Relaxed point defects in Ca2BiSbCs2 (P4/nmm)

Each is one defect in a periodic cell, named by the atoms that it adds and removes. Nearby atoms may have rearranged, and its site needn't be the most stable one. Unless it was free, the lattice is the bulk crystal's, which may come from another functional.

Bi in place of one Ca atom (Bi17Ca31Cs32Sb16, charge +1), relaxed in r2SCAN+rVV10:
96
Lattice="10.8846 10.8846 0 -10.8846 10.8846 0 0 0 17.6187" pbc="T T T"
Cs -4.057 6.781 1.134
Cs 1.328 6.816 1.135
Cs -9.511 12.239 1.144
Cs -4.107 12.238 1.146
Cs 1.36 12.24 1.132
Cs 6.795 12.241 1.133
Cs -4.056 17.7 1.133
Cs 1.329 17.664 1.136
Sb -1.351 4.075 2.717
Sb -6.808 9.533 2.705
Sb -1.382 9.519 2.719
Sb 4.08 9.504 2.722
Sb -6.809 14.945 2.704
Sb -1.38 14.961 2.717
Sb 4.076 14.974 2.725
Sb -1.35 20.402 2.718
Ca 1.352 4.09 4.341
Ca -1.365 6.798 4.344
Ca -4.082 9.503 4.344
Ca 1.353 9.516 4.344
Ca 6.803 9.516 4.346
Bi -6.808 12.239 4.333
Ca -1.355 12.239 4.305
Ca 4.079 12.239 4.348
Ca 9.51 12.238 4.305
Ca -4.083 14.973 4.341
Ca 1.352 14.962 4.346
Ca 6.801 14.962 4.346
Ca -1.364 17.682 4.345
Ca 1.35 20.387 4.343
Ca 4.078 6.813 4.383
Ca 4.077 17.663 4.385
Bi -4.084 6.808 6.076
Bi 1.355 6.784 6.074
Bi -9.479 12.239 6.082
Bi -4.138 12.238 6.082
Bi 1.33 12.238 6.068
Bi 6.827 12.24 6.069
Bi -4.084 17.668 6.074
Bi 1.355 17.693 6.077
Cs -1.379 4.111 7.633
Cs 4.077 4.078 7.623
Cs -6.808 9.517 7.629
Cs -1.347 9.484 7.63
Cs 4.078 9.521 7.632
Cs -1.349 14.995 7.633
Cs 4.079 14.958 7.632
Cs -1.381 20.369 7.631
Cs -4.086 6.798 10.027
Cs 1.365 6.804 10.023
Cs 6.797 6.804 10.025
Cs 1.367 12.244 10.026
Cs 6.795 12.244 10.025
Cs 1.363 17.682 10.026
Cs 1.363 1.361 10.056
Cs -4.086 12.246 10.054
Bi -1.362 4.08 11.54
Bi 4.081 4.08 11.542
Bi -6.805 9.523 11.543
Bi -1.362 9.524 11.542
Bi 4.08 9.523 11.541
Bi 9.524 9.524 11.542
Bi -1.363 14.964 11.54
Bi 4.081 14.966 11.544
Ca 1.357 4.082 13.266
Ca -1.361 6.801 13.265
Ca 4.082 6.807 13.264
Ca -4.082 9.521 13.267
Ca 1.362 9.526 13.268
Ca 6.8 9.524 13.266
Ca -6.803 12.243 13.266
Ca -1.356 12.245 13.269
Ca 4.081 12.244 13.266
Ca 9.521 12.245 13.268
Ca -4.08 14.968 13.268
Ca 1.36 14.962 13.267
Ca 6.801 14.964 13.267
Ca -1.362 17.686 13.265
Ca 4.082 17.684 13.266
Ca 1.358 20.407 13.267
Sb -4.08 6.803 14.894
Sb 1.36 6.8 14.894
Sb 6.803 6.802 14.894
Sb -9.521 12.246 14.894
Sb -4.083 12.244 14.896
Sb 1.362 12.245 14.896
Sb 6.802 12.243 14.895
Sb 1.359 17.685 14.893
Cs -1.364 4.077 16.443
Cs 4.081 4.087 16.417
Cs -6.804 9.517 16.415
Cs -1.359 9.528 16.445
Cs 4.081 9.529 16.444
Cs 9.52 9.527 16.444
Cs -1.36 14.96 16.444
Cs 4.081 14.958 16.446

One interstitial Cs atom (Bi16Ca32Cs33Sb16, charge +1), relaxed in r2SCAN+rVV10:
97
Lattice="10.8846 10.8846 0 -10.8846 10.8846 0 0 0 17.6187" pbc="T T T"
Cs 1.362 12.244 1.147
Cs 6.803 12.245 1.146
Cs -4.077 6.803 1.154
Cs 1.358 6.803 1.154
Cs -9.515 12.244 1.151
Cs -4.088 12.244 1.15
Cs -4.077 17.687 1.154
Cs 1.359 17.687 1.154
Sb -1.332 4.063 2.719
Sb -6.799 9.533 2.74
Sb -1.388 9.543 2.72
Sb 4.082 9.553 2.693
Sb -1.385 14.947 2.717
Sb 4.084 14.936 2.692
Sb -6.803 14.956 2.74
Sb -1.331 20.426 2.719
Ca -1.359 6.802 4.301
Ca 4.083 6.844 4.262
Ca 1.352 9.548 4.313
Ca 6.812 9.548 4.313
Ca 1.353 14.941 4.313
Ca 6.814 14.941 4.313
Ca 4.085 17.646 4.262
Ca -1.359 17.686 4.301
Ca -1.344 1.36 4.363
Ca 1.37 4.074 4.365
Ca -9.512 9.53 4.363
Ca -4.09 9.531 4.366
Ca -6.801 12.244 4.382
Ca -1.375 12.245 4.365
Ca 4.084 12.244 4.351
Ca -4.089 14.959 4.363
Bi -4.062 6.759 6.028
Bi 1.345 6.845 6.027
Bi 6.821 6.846 6.027
Bi 1.346 17.643 6.026
Bi -9.519 12.243 6.145
Bi -4.084 12.246 6.149
Bi 1.35 12.245 6.081
Bi 6.817 12.245 6.082
Cs 4.084 4.686 7.526
Cs -6.802 8.916 7.527
Cs -1.383 4.128 7.591
Cs -1.336 9.478 7.593
Cs 4.083 9.562 7.598
Cs 4.082 14.926 7.598
Cs -1.336 15.012 7.593
Cs -1.383 20.361 7.592
Cs -6.806 12.244 8.813
Cs -4.038 6.78 10.031
Cs 1.314 6.827 10.03
Cs 1.398 12.246 10.025
Cs 6.76 12.246 10.025
Cs -4.039 17.711 10.03
Cs 1.312 17.664 10.03
Cs 0.749 1.362 10.092
Cs -3.478 12.247 10.095
Bi 4.079 4.079 11.478
Bi -6.808 9.527 11.479
Bi 4.079 9.512 11.543
Bi 4.078 14.979 11.543
Bi -1.406 4.101 11.597
Bi -1.321 9.508 11.597
Bi 9.477 9.508 11.598
Bi -1.32 14.984 11.598
Ca -6.805 12.246 13.242
Ca 1.365 4.074 13.261
Ca -6.807 6.819 13.262
Ca -1.364 6.804 13.323
Ca 4.079 6.788 13.26
Ca -9.521 9.533 13.263
Ca -4.092 9.533 13.262
Ca 1.383 9.515 13.31
Ca 6.775 9.517 13.312
Ca 4.079 12.246 13.273
Ca -4.091 14.957 13.262
Ca 1.382 14.975 13.312
Ca 6.775 14.977 13.311
Ca -1.364 17.688 13.323
Ca -1.324 12.246 13.363
Ca 9.479 12.247 13.363
Sb -4.103 6.831 14.906
Sb 1.376 6.777 14.904
Sb -9.516 12.247 14.885
Sb -4.096 12.245 14.886
Sb 1.388 12.244 14.931
Sb 6.769 12.247 14.932
Sb -4.104 17.662 14.905
Sb 1.374 17.714 14.908
Cs -1.364 4.086 16.469
Cs -6.806 9.531 16.476
Cs -1.363 9.521 16.469
Cs 4.079 9.526 16.476
Cs 9.521 9.521 16.469
Cs -6.806 14.961 16.474
Cs -1.363 14.971 16.469
Cs 4.08 14.966 16.475

One Cs vacancy (Bi16Ca32Cs31Sb16, charge -1), relaxed in r2SCAN+rVV10:
95
Lattice="10.8846 10.8846 0 -10.8846 10.8846 0 0 0 17.6187" pbc="T T T"
Cs -4.08 6.805 1.138
Cs 1.364 6.803 1.15
Cs 6.805 6.806 1.14
Cs -4.082 12.248 1.15
Cs 1.364 12.248 1.147
Cs 6.808 12.247 1.15
Cs 1.363 17.692 1.15
Sb -1.419 4.146 2.712
Sb 4.147 4.148 2.712
Sb -6.739 9.467 2.711
Sb -1.35 9.535 2.704
Sb 4.076 9.534 2.704
Sb 9.464 9.466 2.713
Sb -1.351 14.962 2.705
Sb 4.075 14.96 2.706
Ca -1.324 1.364 4.198
Ca 1.365 4.052 4.198
Ca -9.521 9.561 4.198
Ca -6.834 12.25 4.197
Ca -4.089 4.092 4.346
Ca -6.793 6.797 4.344
Ca -1.366 6.815 4.346
Ca 4.092 6.815 4.348
Ca -4.071 9.519 4.346
Ca 1.363 9.521 4.337
Ca 6.796 9.52 4.348
Ca -1.364 12.248 4.337
Ca 4.09 12.247 4.337
Ca -4.07 14.977 4.348
Ca 1.362 14.975 4.338
Ca -1.365 17.682 4.347
Bi 1.364 1.364 6.011
Bi 1.362 6.778 6.036
Bi -4.107 12.247 6.036
Bi 6.833 12.249 6.037
Bi 1.365 17.718 6.036
Bi -4.08 6.805 6.09
Bi 6.806 6.806 6.092
Bi 1.363 12.248 6.068
Cs -1.331 4.058 7.552
Cs 4.056 4.057 7.553
Cs -1.369 9.517 7.599
Cs 4.094 9.517 7.599
Cs -6.828 9.554 7.552
Cs 9.555 9.555 7.552
Cs -1.368 14.979 7.599
Cs 4.094 14.98 7.599
Cs 1.36 1.36 9.994
Cs -4.081 6.802 10.002
Cs 1.362 6.8 9.984
Cs 6.803 6.802 10.003
Cs -4.084 12.246 9.984
Cs 1.361 12.245 10.017
Cs 6.806 12.245 9.984
Cs 1.361 17.69 9.983
Bi -1.377 4.096 11.487
Bi 4.096 4.096 11.488
Bi -6.789 9.508 11.486
Bi -1.362 9.522 11.529
Bi 4.082 9.521 11.528
Bi 9.508 9.508 11.485
Bi -1.364 14.966 11.528
Bi 4.083 14.967 11.529
Ca 1.36 4.082 13.193
Ca 1.36 9.522 13.249
Ca -6.803 12.244 13.192
Ca -1.362 12.245 13.248
Ca 4.082 12.244 13.246
Ca 9.522 12.244 13.191
Ca 1.36 14.966 13.247
Ca 1.36 20.406 13.192
Ca -4.073 4.09 13.26
Ca -6.794 6.811 13.259
Ca -1.368 6.793 13.257
Ca 4.09 6.793 13.26
Ca -4.091 9.515 13.258
Ca 6.811 9.515 13.258
Ca -4.091 14.975 13.26
Ca -1.369 17.696 13.257
Sb 1.359 1.358 14.758
Sb -4.08 6.804 14.886
Sb 1.36 6.791 14.867
Sb 6.805 6.804 14.887
Sb -4.093 12.244 14.867
Sb 1.361 12.245 14.882
Sb 6.811 12.243 14.866
Sb 1.359 17.694 14.866
Cs -1.199 3.92 16.529
Cs 3.918 3.918 16.532
Cs -1.373 9.513 16.456
Cs 4.094 9.513 16.458
Cs -6.964 9.684 16.529
Cs 9.685 9.684 16.53
Cs -1.372 14.978 16.458
Cs 4.093 14.978 16.458
